Relaxed structures from a DFT study of an adatom of In on free-standing monolayer 2H-MoTe2

They can include metastable forms and reference structures, such as a clean host or a free molecule. Learned potentials proposed many of the starting structures, and made any amorphous part.

A slab (InMo36Te72, charge +1), relaxed in rev-vdW-DF2:
109
Lattice="21.2289 0 0 -10.6145 18.3848 0 0 0 20" pbc="T T F"
Te 10.617 2.045 6.945
Te 8.848 5.109 6.943
Te 12.381 5.109 6.943
Te -3.542 8.169 6.947
Te 3.54 8.169 6.947
Te 7.078 8.172 6.944
Te 10.613 8.172 6.943
Te 14.149 8.172 6.945
Te -5.308 11.233 6.946
Te -1.77 11.231 6.948
Te 1.77 11.232 6.947
Te 5.308 11.235 6.946
Te 0.001 14.299 6.948
Te -1.765 17.365 6.946
Te 1.772 17.365 6.946
Te 0.001 2.038 6.991
Te 3.548 2.046 6.956
Te 7.081 2.046 6.951
Te 14.153 2.046 6.952
Te 17.685 2.047 6.955
Te -1.775 5.102 6.958
Te 1.774 5.101 6.958
Te 5.312 5.106 6.951
Te 15.916 5.107 6.952
Te 0 8.161 6.954
Te 8.847 11.236 6.951
Te 12.382 11.235 6.953
Te -7.078 14.298 6.958
Te -3.541 14.302 6.954
Te 3.544 14.302 6.952
Te 7.084 14.299 6.958
Te 10.618 14.294 6.955
Te -8.845 17.366 6.992
Te -5.304 17.37 6.958
Te 5.311 17.37 6.959
Te 8.852 17.366 6.991
Mo 0.002 -0.001 8.809
Mo 3.558 0.021 8.779
Mo 7.087 0.003 8.763
Mo 10.618 0.002 8.757
Mo 14.149 0.003 8.763
Mo 17.678 0.022 8.779
Mo 1.797 3.065 8.779
Mo 5.315 3.066 8.769
Mo 8.851 3.069 8.757
Mo 12.382 3.069 8.757
Mo 15.919 3.067 8.769
Mo 19.434 3.066 8.779
Mo 0 6.115 8.768
Mo 3.545 6.13 8.763
Mo 7.082 6.13 8.757
Mo 10.614 6.131 8.755
Mo 14.146 6.13 8.758
Mo 17.684 6.131 8.763
Mo -1.772 9.187 8.759
Mo 1.772 9.187 8.759
Mo 5.309 9.192 8.757
Mo 8.846 9.191 8.757
Mo 12.38 9.19 8.758
Mo 15.919 9.191 8.758
Mo -7.073 12.251 8.763
Mo -3.54 12.253 8.759
Mo 0 12.254 8.757
Mo 3.54 12.255 8.758
Mo 7.075 12.252 8.762
Mo 10.614 12.255 8.769
Mo -5.313 15.326 8.768
Mo -1.767 15.324 8.759
Mo 1.771 15.324 8.758
Mo 5.316 15.325 8.767
Mo 8.86 15.297 8.778
Mo 12.377 15.296 8.779
Te 7.093 2.047 10.573
Te 10.617 2.045 10.569
Te 14.141 2.047 10.573
Te 0.002 2.085 10.573
Te 3.565 2.056 10.596
Te 17.667 2.057 10.597
Te -1.783 5.122 10.58
Te 1.782 5.121 10.58
Te 5.319 5.116 10.573
Te 8.85 5.111 10.568
Te 12.378 5.11 10.569
Te 15.909 5.117 10.574
Te -3.543 8.175 10.572
Te 0 8.17 10.569
Te 3.543 8.175 10.571
Te 7.078 8.172 10.568
Te 10.613 8.169 10.569
Te 14.148 8.171 10.569
Te -5.304 11.229 10.573
Te -1.768 11.232 10.568
Te 1.769 11.233 10.568
Te 5.304 11.23 10.571
Te 8.842 11.225 10.573
Te 12.386 11.224 10.573
Te -7.065 14.281 10.581
Te -3.534 14.297 10.569
Te 0.002 14.297 10.568
Te 3.537 14.298 10.569
Te 7.07 14.282 10.578
Te 10.617 14.273 10.597
Te -8.804 17.342 10.572
Te 8.811 17.341 10.574
Te -5.283 17.366 10.58
Te -1.758 17.364 10.572
Te 1.765 17.363 10.572
Te 5.289 17.366 10.579
In 0.005 -0.001 13.057

A slab (InMo36Te72, net moment 1 μB), relaxed in rev-vdW-DF2:
109
Lattice="21.2289 0 0 -10.6145 18.3848 0 0 0 20" pbc="T T F"
Te 0.01 2.049 6.974
Te 3.54 2.044 6.984
Te 7.077 2.044 6.975
Te 10.613 2.045 6.983
Te 14.144 2.048 6.975
Te 17.692 2.046 7.015
Te -1.765 5.107 6.989
Te 1.772 5.107 6.984
Te 5.309 5.108 6.973
Te 8.844 5.108 6.973
Te 12.382 5.108 6.983
Te 15.918 5.107 6.988
Te -3.538 8.169 6.981
Te 0.001 8.173 6.977
Te 3.54 8.171 6.975
Te 7.077 8.17 6.973
Te 10.614 8.171 6.975
Te 14.152 8.173 6.977
Te -5.307 11.235 6.978
Te -1.768 11.235 6.978
Te 1.769 11.234 6.977
Te 5.308 11.234 6.983
Te 8.845 11.234 6.984
Te 12.385 11.234 6.977
Te -7.077 14.3 6.982
Te -3.537 14.3 6.977
Te 0.003 14.301 6.981
Te 3.542 14.297 6.988
Te 7.077 14.289 6.975
Te 10.613 14.296 6.988
Te -8.843 17.367 6.988
Te -5.305 17.363 6.977
Te -1.77 17.363 6.977
Te 1.769 17.368 6.988
Te 5.306 17.363 7.015
Te 8.848 17.364 7.016
Mo 0.027 0.035 8.801
Mo 3.548 -0.001 8.791
Mo 7.077 0.003 8.786
Mo 10.606 0 8.79
Mo 14.13 0.034 8.801
Mo 17.689 0.001 8.816
Mo -1.726 3.068 8.801
Mo 1.77 3.063 8.796
Mo 5.313 3.068 8.786
Mo 8.841 3.068 8.785
Mo 12.384 3.064 8.795
Mo 15.881 3.068 8.801
Mo -3.538 6.129 8.794
Mo 0.004 6.137 8.79
Mo 3.545 6.131 8.786
Mo 7.076 6.129 8.783
Mo 10.609 6.131 8.785
Mo 14.149 6.137 8.79
Mo -5.307 9.193 8.787
Mo -1.768 9.193 8.787
Mo 1.772 9.191 8.786
Mo 5.309 9.187 8.786
Mo 8.845 9.186 8.786
Mo 12.381 9.192 8.786
Mo 3.534 12.25 8.79
Mo 10.621 12.25 8.791
Mo -7.076 12.256 8.788
Mo -3.538 12.257 8.786
Mo 0.001 12.257 8.787
Mo 7.076 12.258 8.796
Mo -8.845 15.32 8.795
Mo -5.306 15.321 8.787
Mo -1.768 15.321 8.787
Mo 1.77 15.321 8.795
Mo 5.325 15.285 8.801
Mo 8.829 15.283 8.801
Te 3.551 2.045 10.596
Te 7.077 2.045 10.595
Te 10.603 2.046 10.596
Te 0.025 2.057 10.627
Te 14.129 2.057 10.626
Te 17.692 2.082 10.585
Te -1.758 5.121 10.6
Te 1.778 5.116 10.596
Te 5.311 5.109 10.595
Te 8.842 5.109 10.595
Te 12.376 5.116 10.596
Te 15.911 5.121 10.601
Te -3.538 8.177 10.598
Te 0.003 8.178 10.598
Te 3.54 8.17 10.595
Te 7.076 8.167 10.595
Te 10.613 8.17 10.596
Te 14.151 8.178 10.598
Te -5.306 11.236 10.596
Te -1.769 11.236 10.595
Te 1.765 11.23 10.598
Te 5.304 11.224 10.597
Te 8.849 11.224 10.596
Te 12.389 11.23 10.598
Te -7.071 14.297 10.598
Te -3.537 14.298 10.596
Te -0.004 14.297 10.598
Te 3.533 14.284 10.601
Te 7.077 14.272 10.626
Te 10.622 14.284 10.602
Te 5.276 17.346 10.586
Te 8.879 17.346 10.583
Te -8.827 17.365 10.602
Te -5.299 17.362 10.598
Te -1.775 17.362 10.597
Te 1.752 17.366 10.601
In 17.699 0.003 13.027

A slab (InMo36Te72, charge -1), relaxed in r2SCAN+rVV10:
109
Lattice="21.2375 0 0 -10.6187 18.3922 0 0 0 20" pbc="T T F"
Te 3.582 2.02 7.114
Te 7.093 2.037 7.143
Te 10.622 2.037 7.136
Te 14.148 2.051 7.149
Te 17.634 2.081 7.053
Te 5.315 5.093 7.15
Te 8.852 5.105 7.138
Te 12.386 5.111 7.135
Te 15.917 5.114 7.149
Te -3.536 8.178 7.139
Te 0 8.19 7.124
Te 3.538 8.17 7.143
Te 7.081 8.174 7.14
Te 10.624 8.173 7.138
Te 14.166 8.175 7.136
Te -5.304 11.241 7.137
Te -1.772 11.242 7.14
Te 1.769 11.24 7.141
Te 5.312 11.243 7.142
Te 8.866 11.243 7.15
Te 12.402 11.231 7.143
Te -3.542 14.306 7.139
Te -0.003 14.305 7.14
Te 3.526 14.297 7.124
Te 10.66 14.279 7.113
Te -1.768 17.366 7.137
Te 1.768 17.365 7.138
Te -0.02 2.089 7.249
Te -1.771 5.112 7.175
Te 1.769 5.103 7.165
Te -7.081 14.308 7.158
Te 7.084 14.309 7.165
Te -8.88 17.388 7.196
Te -5.313 17.37 7.158
Te 5.305 17.37 7.174
Te 8.799 17.365 7.249
Mo 14.128 0.009 8.938
Mo 5.325 3.037 8.946
Mo 8.86 3.061 8.933
Mo 12.375 3.073 8.933
Mo 15.928 3.065 8.947
Mo 3.557 6.133 8.938
Mo 7.087 6.127 8.932
Mo 10.62 6.13 8.93
Mo 14.145 6.139 8.933
Mo 0.009 6.194 8.945
Mo 17.675 6.152 8.939
Mo -5.304 9.203 8.932
Mo -1.761 9.201 8.934
Mo 1.758 9.199 8.933
Mo 5.309 9.196 8.931
Mo 8.857 9.191 8.932
Mo 12.399 9.189 8.933
Mo 7.086 12.245 8.937
Mo -7.069 12.251 8.939
Mo -3.541 12.266 8.933
Mo -0.004 12.264 8.932
Mo 3.532 12.27 8.933
Mo 10.652 12.262 8.946
Mo -5.302 15.323 8.944
Mo -1.775 15.326 8.933
Mo 1.769 15.317 8.934
Mo 5.259 15.288 8.945
Mo -3.526 18.388 8.939
Mo -0.003 18.385 8.932
Mo 3.555 0.023 8.958
Mo 21.232 0.003 9.003
Mo 17.615 0.182 8.957
Mo 1.925 3.047 8.958
Mo 19.269 3.045 8.958
Mo 8.943 15.201 8.957
Mo 12.376 15.302 8.958
Te 7.106 2.038 10.734
Te 10.621 2.037 10.728
Te 14.135 2.051 10.729
Te -0.021 2.159 10.677
Te -1.782 5.136 10.717
Te 1.782 5.128 10.726
Te 5.323 5.104 10.726
Te 8.854 5.107 10.724
Te 12.383 5.112 10.729
Te 15.91 5.125 10.73
Te -3.538 8.185 10.73
Te 3.541 8.178 10.724
Te 7.08 8.174 10.722
Te 10.623 8.171 10.724
Te 14.166 8.176 10.728
Te -5.299 11.236 10.731
Te -1.77 11.244 10.725
Te 1.768 11.241 10.724
Te 5.307 11.237 10.724
Te 8.86 11.231 10.726
Te 12.407 11.219 10.734
Te -7.064 14.289 10.734
Te -3.533 14.301 10.734
Te -0.004 14.303 10.725
Te 7.069 14.285 10.726
Te 8.738 17.331 10.677
Te -8.818 17.352 10.747
Te -5.288 17.366 10.735
Te -1.761 17.364 10.731
Te 1.761 17.364 10.73
Te 5.279 17.367 10.718
Te 3.603 2.031 10.798
Te 0 8.202 10.751
Te 3.516 14.291 10.75
Te 10.662 14.256 10.798
Te 17.617 2.09 10.861
In 21.088 0.085 12.947

A slab (InMo36Te72, charge -1), relaxed in rev-vdW-DF2:
109
Lattice="21.2289 0 0 -10.6145 18.3848 0 0 0 20" pbc="T T F"
Te 17.643 2.07 6.918
Te 3.537 2.038 7.093
Te 7.078 2.042 7.098
Te 10.626 2.037 7.105
Te 14.171 2.048 7.115
Te 1.784 5.117 7.081
Te 5.311 5.103 7.105
Te 8.854 5.103 7.096
Te 12.387 5.105 7.081
Te 15.927 5.088 7.115
Te -3.533 8.162 7.083
Te -0.003 8.177 7.088
Te 3.534 8.177 7.1
Te 7.079 8.17 7.091
Te 10.622 8.166 7.096
Te 14.163 8.164 7.105
Te -5.307 11.236 7.098
Te -1.774 11.233 7.104
Te 1.763 11.239 7.089
Te 5.3 11.236 7.1
Te 8.851 11.234 7.105
Te 12.385 11.234 7.098
Te -7.088 14.305 7.113
Te -3.547 14.304 7.097
Te -0.001 14.304 7.104
Te 3.531 14.298 7.088
Te 7.075 14.281 7.081
Te 10.618 14.302 7.092
Te -8.877 17.382 7.114
Te -5.318 17.37 7.113
Te -1.77 17.363 7.098
Te 1.779 17.364 7.083
Te -0.028 2.071 7.163
Te -1.754 5.061 7.163
Te 5.354 17.374 7.162
Te 8.807 17.373 7.162
Mo 3.524 0.014 8.921
Mo 7.082 0.006 8.91
Mo 14.125 0.004 8.908
Mo 17.698 0.259 8.917
Mo 19.239 2.928 8.917
Mo 5.307 3.049 8.912
Mo 16.009 3.014 8.918
Mo 1.844 3.115 8.916
Mo 8.847 3.061 8.905
Mo 12.386 3.088 8.907
Mo 3.54 6.135 8.906
Mo 7.089 6.131 8.903
Mo 10.628 6.12 8.904
Mo 14.134 6.114 8.907
Mo 0.07 6.165 8.911
Mo 17.674 6.15 8.909
Mo -5.288 9.191 8.906
Mo -1.777 9.18 8.906
Mo 1.755 9.207 8.905
Mo 5.311 9.19 8.903
Mo 8.849 9.18 8.903
Mo 12.387 9.192 8.905
Mo 14.151 12.248 8.91
Mo -3.545 12.265 8.907
Mo 0.002 12.255 8.906
Mo 3.518 12.261 8.905
Mo 7.072 12.252 8.906
Mo 10.627 12.264 8.912
Mo 5.311 15.241 8.911
Mo 8.838 15.231 8.915
Mo -5.31 15.322 8.915
Mo -1.78 15.322 8.907
Mo 1.776 15.333 8.906
Mo 12.364 15.326 8.921
Mo -10.607 18.38 8.944
Mo 0.011 18.368 8.906
Te 3.55 2.049 10.744
Te 7.085 2.044 10.72
Te 10.625 2.037 10.707
Te 14.162 2.046 10.709
Te -0.022 2.116 10.677
Te -1.761 5.074 10.66
Te 1.793 5.132 10.74
Te 5.316 5.111 10.709
Te 8.854 5.104 10.712
Te 12.385 5.106 10.731
Te 15.924 5.097 10.709
Te -3.534 8.166 10.73
Te -0.001 8.183 10.728
Te 3.537 8.181 10.709
Te 7.079 8.17 10.714
Te 10.621 8.165 10.712
Te 14.162 8.165 10.707
Te -5.305 11.232 10.717
Te -1.772 11.233 10.708
Te 1.763 11.239 10.721
Te 5.298 11.231 10.709
Te 8.847 11.226 10.709
Te 12.386 11.227 10.72
Te -7.079 14.293 10.718
Te -3.54 14.3 10.722
Te 0 14.303 10.708
Te 3.527 14.294 10.728
Te 7.066 14.265 10.74
Te 10.615 14.286 10.744
Te 8.771 17.346 10.677
Te -8.843 17.362 10.744
Te -5.303 17.369 10.718
Te -1.765 17.363 10.717
Te 1.776 17.363 10.73
Te 5.339 17.373 10.66
Te 17.647 2.068 10.928
In 20.951 0.16 13.082

A slab (InMo36Te72, charge -2, net moment 1 μB), relaxed in rev-vdW-DF2:
109
Lattice="21.2289 0 0 -10.6145 18.3848 0 0 0 20" pbc="T T F"
Te 0.054 2.075 6.948
Te 7.062 2.032 7.145
Te 10.607 2.039 7.146
Te 14.141 2.033 7.126
Te 5.296 5.101 7.136
Te 8.835 5.099 7.15
Te 15.905 5.118 7.138
Te -3.539 8.186 7.122
Te -0.009 8.162 7.136
Te 3.521 8.165 7.147
Te 10.61 8.169 7.135
Te -5.302 11.239 7.141
Te 1.766 11.237 7.149
Te 5.301 11.234 7.148
Te -7.069 14.292 7.125
Te 0.008 14.307 7.143
Te 7.067 14.297 7.13
Te 10.613 14.273 7.129
Te -5.322 17.363 7.134
Te -1.772 17.363 7.148
Te 3.515 2.049 7.167
Te 17.727 2.094 7.24
Te -1.797 5.073 7.215
Te 1.759 5.092 7.162
Te 12.375 5.095 7.158
Te 7.064 8.167 7.15
Te 14.156 8.175 7.154
Te -1.764 11.234 7.157
Te 8.832 11.234 7.158
Te 12.389 11.235 7.152
Te -3.54 14.308 7.157
Te 3.552 14.31 7.169
Te -8.897 17.357 7.222
Te 1.78 17.372 7.166
Te 5.344 17.387 7.172
Te 8.901 17.367 7.235
Mo 3.564 0.001 8.956
Mo 10.605 0.007 8.959
Mo 14.163 0.027 8.972
Mo 0.015 0.292 8.966
Mo -1.5 2.946 8.967
Mo 1.668 3.015 8.965
Mo 8.834 3.049 8.953
Mo 12.381 3.033 8.962
Mo 5.313 3.076 8.954
Mo 15.803 3.105 8.966
Mo 3.548 6.126 8.954
Mo 7.059 6.119 8.951
Mo 10.601 6.136 8.951
Mo 14.144 6.13 8.955
Mo 0.011 6.151 8.957
Mo 17.611 6.199 8.961
Mo -5.284 9.205 8.953
Mo -1.776 9.178 8.954
Mo 1.753 9.191 8.954
Mo 5.289 9.191 8.953
Mo 8.846 9.178 8.951
Mo 12.371 9.186 8.95
Mo 3.539 12.249 8.959
Mo 10.614 12.249 8.955
Mo -7.055 12.268 8.953
Mo -3.54 12.259 8.953
Mo 0.006 12.274 8.956
Mo 7.052 12.272 8.962
Mo 8.835 15.196 8.967
Mo 12.39 15.21 8.961
Mo -5.327 15.328 8.954
Mo -1.754 15.322 8.956
Mo 1.766 15.323 8.965
Mo 5.341 15.323 8.973
Mo -3.551 18.374 8.953
Mo 7.073 18.382 8.998
Te 17.722 2.148 10.696
Te -1.789 5.089 10.707
Te 8.946 17.338 10.703
Te -8.877 17.356 10.699
Te 3.525 2.047 10.751
Te 7.063 2.033 10.761
Te 10.599 2.042 10.769
Te 14.127 2.045 10.811
Te 1.764 5.101 10.757
Te 5.298 5.103 10.77
Te 8.834 5.101 10.753
Te 12.369 5.104 10.752
Te 15.894 5.135 10.783
Te -3.54 8.194 10.79
Te -0.008 8.166 10.774
Te 3.522 8.165 10.76
Te 7.066 8.165 10.753
Te 10.611 8.169 10.765
Te 14.152 8.179 10.751
Te -5.302 11.239 10.765
Te -1.766 11.234 10.752
Te 1.763 11.233 10.763
Te 5.299 11.225 10.768
Te 8.837 11.225 10.754
Te 12.391 11.229 10.753
Te -7.063 14.287 10.787
Te -3.541 14.306 10.751
Te 0.001 14.302 10.774
Te 3.542 14.296 10.762
Te 7.07 14.279 10.81
Te 10.623 14.255 10.793
Te -5.318 17.363 10.774
Te -1.777 17.363 10.763
Te 1.763 17.371 10.764
Te 5.303 17.365 10.79
Te 0.054 2.074 10.998
In 17.975 0.176 13.052
